Relaxed structures from a DFT study of the Σ9 (552)/(-1-12)[1-10] asymmetric tilt grain boundary in fcc Rh

They can include metastable forms and reference structures, such as a clean host or a free molecule. Learned potentials proposed many of the starting structures, and made any amorphous part.

One form of the boundary (Rh127), relaxed in r2SCAN:
127
Lattice="2.6874 0 0 0 19.7486 0.0074 -1.3437 7.8613 33.3523" pbc="T T T"
Rh 0 0 0
Rh 1.344 13.913 0.19
Rh 0 8.04 0.535
Rh 1.344 2.195 0.819
Rh 0 16.103 0.976
Rh 1.344 10.237 1.282
Rh 0 4.366 1.629
Rh 1.344 18.295 1.791
Rh 0 12.437 2.028
Rh 1.344 6.579 2.367
Rh 0 0.735 2.601
Rh 1.344 14.628 2.764
Rh 0 8.787 3.116
Rh 1.344 2.887 3.459
Rh 0 16.815 3.542
Rh 1.344 10.965 3.863
Rh 0 5.137 4.184
Rh 1.344 19.03 4.387
Rh 0 13.16 4.574
Rh 1.344 7.358 4.928
Rh 1.344 15.304 5.335
Rh 0 1.442 5.374
Rh 0 9.533 5.709
Rh 1.344 3.681 5.976
Rh 0 17.462 6.07
Rh 1.344 11.782 6.414
Rh 0 5.983 6.749
Rh 1.344 19.492 6.998
Rh 0 13.948 7.224
Rh 1.344 8.154 7.633
Rh 1.344 16.139 7.837
Rh 0 3.866 8.219
Rh 0 10.378 8.207
Rh 0 21.117 8.386
Rh 1.344 12.528 9.013
Rh 1.344 5.942 9.071
Rh 0 18.239 9.098
Rh 1.344 9.335 10.135
Rh 1.344 2.842 10.192
Rh 1.344 15.99 10.21
Rh 0 20.351 10.835
Rh 0 7.214 10.917
Rh 0 13.83 10.858
Rh 1.344 5.027 11.618
Rh 1.344 11.589 11.551
Rh 1.344 18.21 11.561
Rh 0 9.426 12.413
Rh 0 22.594 12.447
Rh 0 16.008 12.457
Rh 1.344 7.233 13.229
Rh 1.344 13.8 13.191
Rh 1.344 20.38 13.159
Rh 0 11.616 13.916
Rh 0 18.194 13.936
Rh 0 5.038 13.959
Rh 1.344 9.431 14.754
Rh 1.344 16.006 14.772
Rh 1.344 22.584 14.757
Rh 0 7.238 15.533
Rh 0 13.811 15.508
Rh 0 20.391 15.485
Rh 1.344 5.034 16.272
Rh 1.344 11.619 16.253
Rh 1.344 18.199 16.268
Rh 0 9.424 17.081
Rh 0 16.003 17.097
Rh 0 22.589 17.078
Rh 1.344 13.811 17.841
Rh 1.344 20.384 17.816
Rh 1.344 7.232 17.864
Rh 0 5.039 18.592
Rh 0 11.617 18.577
Rh 0 18.191 18.595
Rh 1.344 9.428 19.413
Rh 1.344 16.007 19.433
Rh 1.344 22.584 19.391
Rh 0 20.39 20.12
Rh 0 7.242 20.19
Rh 0 13.822 20.158
Rh 1.344 5.029 20.903
Rh 1.344 11.614 20.893
Rh 1.344 18.197 20.936
Rh 0 22.595 21.731
Rh 0 9.412 21.788
Rh 0 16.034 21.799
Rh 1.344 20.409 22.433
Rh 1.344 7.271 22.514
Rh 1.344 13.792 22.491
Rh 0 11.632 23.14
Rh 0 18.288 23.214
Rh 0 24.78 23.157
Rh 1.344 9.383 24.251
Rh 0 15.095 24.336
Rh 0 21.681 24.278
Rh 1.344 6.506 24.963
Rh 1.344 17.245 25.142
Rh 1.344 23.756 25.13
Rh 0 11.484 25.513
Rh 0 19.468 25.717
Rh 1.344 13.674 26.125
Rh 0 8.13 26.351
Rh 1.344 21.639 26.6
Rh 0 15.841 26.936
Rh 1.344 10.161 27.279
Rh 0 23.942 27.373
Rh 1.344 18.089 27.64
Rh 0 12.319 28.015
Rh 1.344 26.18 27.975
Rh 0 20.265 28.422
Rh 1.344 14.462 28.775
Rh 0 8.592 28.962
Rh 1.344 22.486 29.165
Rh 0 16.658 29.487
Rh 1.344 10.807 29.807
Rh 0 24.736 29.89
Rh 1.344 18.835 30.233
Rh 0 12.994 30.585
Rh 1.344 26.887 30.749
Rh 0 21.043 30.982
Rh 1.344 15.186 31.321
Rh 0 9.327 31.559
Rh 1.344 23.256 31.72
Rh 0 17.386 32.068
Rh 1.344 11.52 32.373
Rh 0 25.428 32.531
Rh 1.344 19.582 32.814
Rh 0 13.71 33.159

One form of the boundary (Rh126), relaxed in r2SCAN:
126
Lattice="2.6874 0 0 0 19.7486 0.0061 0 -4.0197 33.0915" pbc="T T T"
Rh 1.344 0 0
Rh 0 13.881 0.272
Rh 1.344 8.056 0.51
Rh 0 2.191 0.758
Rh 1.344 16.083 1.048
Rh 0 10.236 1.308
Rh 1.344 4.39 1.521
Rh 0 18.283 1.814
Rh 1.344 12.422 2.08
Rh 0 6.601 2.315
Rh 1.344 0.725 2.585
Rh 0 14.613 2.846
Rh 1.344 8.794 3.127
Rh 0 2.913 3.327
Rh 1.344 16.825 3.604
Rh 0 10.947 3.907
Rh 1.344 5.121 4.073
Rh 0 19.01 4.393
Rh 1.344 13.186 4.693
Rh 0 7.344 4.893
Rh 1.344 1.432 5.161
Rh 0 15.376 5.393
Rh 0 3.638 5.857
Rh 1.344 11.02 6.201
Rh 1.344 17.582 6.209
Rh 1.344 5.768 6.615
Rh 1.344 8.584 6.765
Rh 0 0.003 7.075
Rh 0 13.16 7.103
Rh 1.344 2.219 7.659
Rh 1.344 15.414 7.681
Rh 0 4.317 8.503
Rh 0 6.95 8.504
Rh 0 10.929 8.477
Rh 0 17.555 8.52
Rh 1.344 8.898 9.418
Rh 0 1.184 9.591
Rh 0 14.374 9.6
Rh 1.344 -0.943 10.377
Rh 1.344 5.661 10.384
Rh 1.344 12.252 10.361
Rh 0 3.431 11.044
Rh 0 16.606 11.052
Rh 0 10.128 11.242
Rh 1.344 1.272 11.872
Rh 1.344 7.856 11.854
Rh 1.344 14.455 11.888
Rh 0 -0.929 12.685
Rh 0 5.684 12.655
Rh 0 12.273 12.715
Rh 1.344 3.476 13.39
Rh 1.344 16.636 13.421
Rh 1.344 10.07 13.519
Rh 0 1.283 14.213
Rh 0 7.873 14.214
Rh 0 14.456 14.234
Rh 1.344 -0.909 14.998
Rh 1.344 5.672 14.973
Rh 1.344 12.276 15.037
Rh 0 3.476 15.72
Rh 0 10.071 15.808
Rh 0 16.652 15.755
Rh 1.344 1.278 16.536
Rh 1.344 7.87 16.546
Rh 1.344 14.461 16.557
Rh 0 -0.913 17.337
Rh 0 5.668 17.285
Rh 0 12.263 17.373
Rh 1.344 3.463 18.056
Rh 1.344 10.067 18.12
Rh 1.344 16.648 18.095
Rh 0 1.284 18.859
Rh 0 7.866 18.879
Rh 0 14.457 18.88
Rh 1.344 5.669 19.574
Rh 1.344 -0.896 19.672
Rh 1.344 12.263 19.702
Rh 0 3.466 20.377
Rh 0 10.055 20.437
Rh 0 16.668 20.408
Rh 1.344 1.284 21.205
Rh 1.344 7.883 21.238
Rh 1.344 14.467 21.221
Rh 0 5.611 21.851
Rh 0 -0.867 22.041
Rh 0 12.309 22.049
Rh 1.344 3.487 22.732
Rh 1.344 10.078 22.709
Rh 1.344 16.682 22.716
Rh 0 1.365 23.493
Rh 0 14.555 23.502
Rh 1.344 6.841 23.674
Rh 0 -1.816 24.573
Rh 0 4.81 24.615
Rh 0 8.789 24.589
Rh 0 11.423 24.59
Rh 1.344 0.325 25.412
Rh 1.344 13.52 25.434
Rh 0 2.579 25.989
Rh 0 15.736 26.017
Rh 1.344 7.155 26.327
Rh 1.344 9.971 26.478
Rh 1.344 -1.843 26.883
Rh 1.344 4.719 26.892
Rh 0 12.101 27.236
Rh 0 0.363 27.7
Rh 1.344 14.307 27.932
Rh 0 8.395 28.199
Rh 1.344 2.553 28.4
Rh 0 -3.271 28.7
Rh 1.344 10.618 29.02
Rh 0 4.793 29.186
Rh 1.344 -1.086 29.489
Rh 0 12.826 29.766
Rh 1.344 6.945 29.966
Rh 0 1.126 30.247
Rh 1.344 15.014 30.508
Rh 0 9.139 30.778
Rh 1.344 3.317 31.013
Rh 0 -2.544 31.278
Rh 1.344 11.35 31.572
Rh 0 5.503 31.785
Rh 1.344 -0.343 32.045
Rh 0 13.548 32.335
Rh 1.344 7.683 32.583
Rh 0 1.858 32.821

One form of the boundary (Rh124), relaxed in r2SCAN:
124
Lattice="2.6874 0 0 0 19.7486 0.005 0 -0.1016 32.6836" pbc="T T T"
Rh 0.672 6.959 0.151
Rh 2.016 1.106 0.382
Rh 0.672 14.973 0.621
Rh 2.016 9.142 0.92
Rh 0.672 3.303 1.171
Rh 2.016 17.168 1.409
Rh 0.672 11.321 1.667
Rh 2.016 5.504 1.967
Rh 0.672 19.38 2.18
Rh 2.016 13.515 2.435
Rh 0.672 7.706 2.756
Rh 2.016 1.838 2.969
Rh 0.672 15.686 3.199
Rh 2.016 9.874 3.536
Rh 0.672 4.042 3.756
Rh 2.016 17.904 3.959
Rh 0.672 12.034 4.232
Rh 2.016 6.266 4.547
Rh 0.672 0.357 4.748
Rh 2.016 14.216 5.065
Rh 0.672 8.478 5.386
Rh 2.016 2.535 5.532
Rh 0.672 16.4 5.719
Rh 0.672 4.792 6.295
Rh 2.016 11.918 6.475
Rh 2.016 18.608 6.521
Rh 2.016 6.973 7.209
Rh 0.672 1.024 7.401
Rh 0.672 14.017 7.443
Rh 2.016 9.554 7.487
Rh 2.016 3.246 8.016
Rh 2.016 16.349 7.969
Rh 0.672 11.527 8.699
Rh 0.672 5.36 8.816
Rh 0.672 18.483 8.782
Rh 0.672 8.802 9.643
Rh 0.672 15.217 9.83
Rh 0.672 2.088 9.87
Rh 2.016 13.047 10.461
Rh 2.016 6.622 10.586
Rh 2.016 19.708 10.627
Rh 0.672 17.466 11.249
Rh 0.672 4.355 11.275
Rh 0.672 10.891 11.269
Rh 2.016 8.739 12.04
Rh 2.016 2.171 12.121
Rh 2.016 15.292 12.073
Rh 0.672 13.086 12.814
Rh 0.672 6.548 12.89
Rh 0.672 19.701 12.911
Rh 2.016 4.359 13.63
Rh 2.016 10.909 13.607
Rh 2.016 17.496 13.598
Rh 0.672 2.164 14.445
Rh 0.672 8.734 14.414
Rh 0.672 15.302 14.402
Rh 2.016 13.116 15.145
Rh 2.016 -0.04 15.182
Rh 2.016 6.549 15.202
Rh 0.672 10.922 15.933
Rh 0.672 17.502 15.919
Rh 0.672 4.351 15.956
Rh 2.016 15.305 16.727
Rh 2.016 2.153 16.765
Rh 2.016 8.733 16.751
Rh 0.672 -0.053 17.496
Rh 0.672 6.539 17.538
Rh 0.672 13.106 17.481
Rh 2.016 17.491 18.239
Rh 2.016 4.353 18.282
Rh 2.016 10.921 18.269
Rh 0.672 2.159 19.085
Rh 0.672 8.746 19.077
Rh 0.672 15.296 19.054
Rh 2.016 -0.046 19.773
Rh 2.016 13.107 19.793
Rh 2.016 6.569 19.869
Rh 0.672 4.363 20.61
Rh 0.672 10.916 20.644
Rh 0.672 17.484 20.563
Rh 2.016 2.189 21.435
Rh 2.016 8.765 21.414
Rh 2.016 15.301 21.409
Rh 0.672 -0.053 22.057
Rh 0.672 13.033 22.097
Rh 0.672 6.609 22.223
Rh 2.016 17.567 22.813
Rh 2.016 4.439 22.853
Rh 2.016 10.854 23.04
Rh 2.016 1.172 23.902
Rh 2.016 14.295 23.868
Rh 2.016 8.128 23.985
Rh 0.672 3.306 24.714
Rh 0.672 16.409 24.667
Rh 2.016 5.638 25.241
Rh 0.672 10.101 25.196
Rh 2.016 18.631 25.282
Rh 0.672 12.682 25.474
Rh 0.672 1.047 26.162
Rh 0.672 7.738 26.208
Rh 2.016 14.863 26.388
Rh 2.016 3.255 26.965
Rh 0.672 17.12 27.152
Rh 2.016 11.177 27.297
Rh 0.672 5.439 27.619
Rh 2.016 19.298 27.936
Rh 0.672 13.389 28.137
Rh 2.016 7.622 28.452
Rh 0.672 1.751 28.725
Rh 2.016 15.613 28.928
Rh 0.672 9.781 29.148
Rh 2.016 3.969 29.484
Rh 0.672 17.818 29.715
Rh 2.016 11.949 29.928
Rh 0.672 6.141 30.249
Rh 2.016 0.275 30.504
Rh 0.672 14.151 30.716
Rh 2.016 8.334 31.017
Rh 0.672 2.487 31.275
Rh 2.016 16.352 31.513
Rh 0.672 10.514 31.763
Rh 2.016 4.682 32.063
Rh 0.672 18.549 32.302
Rh 2.016 12.696 32.533
